Relaxed point defects in ScGe2 (Cmcm)

Each is one defect in a periodic cell, named by the atoms that it adds and removes. Nearby atoms may have rearranged, and its site needn't be the most stable one. Unless it was free, the lattice is the bulk crystal's, which may come from another functional.

Cu in place of one Ge atom (CuGe35Sc18), relaxed in r2SCAN:
54
Lattice="-5.7929 -7.5494 0 0 -15.0988 0 0 0 11.359" pbc="T T T"
Sc -5.788 -21.092 0.948
Ge -3.875 -18.893 0.948
Ge -1.886 -16.025 0.948
Ge -5.788 -15.918 0.948
Sc -3.795 -13.581 0.948
Cu -5.788 -11.363 0.948
Ge -1.909 -11.343 0.948
Ge -3.898 -8.478 0.948
Sc -1.989 -6.033 0.948
Ge -3.936 -11.301 2.746
Ge -1.848 -3.752 2.745
Ge -5.788 -18.838 2.849
Sc -3.861 -16.643 2.845
Ge -1.912 -14.291 2.835
Ge -5.788 -14.188 2.812
Sc -1.922 -9.093 2.845
Ge -3.871 -6.744 2.834
Sc -5.788 -9.088 2.899
Sc -5.788 -21.086 4.745
Ge -3.843 -18.892 4.716
Ge -5.788 -15.891 4.722
Ge -1.933 -15.936 4.747
Sc -3.849 -13.538 4.726
Ge -5.789 -11.341 4.737
Ge -1.942 -11.342 4.716
Ge -3.85 -8.387 4.747
Sc -1.935 -5.99 4.726
Ge -5.788 -18.83 6.628
Sc -3.871 -16.645 6.628
Ge -5.789 -14.234 6.628
Ge -1.932 -14.242 6.628
Ge -3.855 -11.296 6.628
Sc -5.788 -9.102 6.628
Sc -1.912 -9.096 6.628
Ge -3.851 -6.692 6.628
Ge -1.928 -3.748 6.628
Sc -5.788 -21.087 8.51
Ge -3.844 -18.892 8.539
Ge -5.788 -15.892 8.533
Ge -1.933 -15.937 8.509
Sc -3.849 -13.54 8.529
Ge -5.789 -11.341 8.519
Ge -1.942 -11.343 8.54
Ge -3.85 -8.387 8.509
Sc -1.935 -5.991 8.53
Ge -5.788 -18.839 10.406
Sc -3.861 -16.643 10.411
Ge -1.912 -14.292 10.421
Ge -5.788 -14.188 10.443
Sc -5.788 -9.088 10.357
Sc -1.922 -9.094 10.411
Ge -3.871 -6.744 10.421
Ge -3.936 -11.301 10.509
Ge -1.848 -3.752 10.511
